Relaxed crystal structures

AuSbTe (P63mc), no spin, relaxed in r2SCAN+rVV10:
{"group": "P6_3mc", "cell": {"a": 4.072, "c": 10.663}, "sites": [["Au", "2b", "1/3", "2/3", 0], ["Sb", "2b", "1/3", "2/3", 0.3614], ["Te", "2a", 0, 0, 0.1563]]}

AuSbTe (P-3m1), relaxed in r2SCAN+rVV10:
{"group": "P-3m1", "cell": {"a": 4.15, "c": 10.138}, "sites": [["Au", "2c", 0, 0, 0.2449], ["Sb", "2d", "1/3", "2/3", 0.1014], ["Te", "2d", "2/3", "1/3", 0.3882]]}

BaAuZnSb2 (I-4m2), relaxed in r2SCAN+rVV10:
{"group": "I-4m2", "cell": {"a": 4.431, "c": 13.676}, "sites": [["Ba", "2a", 0, 0, 0], ["Au", "2c", 0, 0.5, 0.25], ["Zn", "2d", 0, 0.5, 0.75], ["Sb", "4e", 0, 0, 0.3709]]}

NaCaAu2Sb2 (P3m1), relaxed in r2SCAN+rVV10:
{"group": "P3m1", "cell": {"a": 4.647, "c": 7.462}, "sites": [["Ca", "1a", 0, 0, 0], ["Na", "1a", 0, 0, 0.4985], ["Au", "1b", "1/3", "2/3", 0.3153], ["Sb", "1c", "2/3", "1/3", 0.2221], ["Au", "1c", "2/3", "1/3", 0.8148], ["Sb", "1b", "1/3", "2/3", 0.7101]]}

NaSrAu2Sb2 (P3m1), no spin, relaxed in r2SCAN+rVV10:
{"group": "P3m1", "cell": {"a": 4.63, "c": 8.175}, "sites": [["Sr", "1a", 0, 0, 0], ["Na", "1a", 0, 0, 0.497], ["Au", "1b", "1/3", "2/3", 0.3121], ["Sb", "1c", "2/3", "1/3", 0.2467], ["Au", "1c", "2/3", "1/3", 0.7604], ["Sb", "1b", "1/3", "2/3", 0.7089]]}

KCaAu2Sb2 (P-3m1), relaxed in r2SCAN+rVV10:
{"group": "P-3m1", "cell": {"a": 4.56, "c": 9.451}, "sites": [["Ca", "1a", 0, 0, 0], ["K", "1b", 0, 0, 0.5], ["Au", "2d", "1/3", "2/3", 0.1955], ["Sb", "2d", "2/3", "1/3", 0.2392]]}
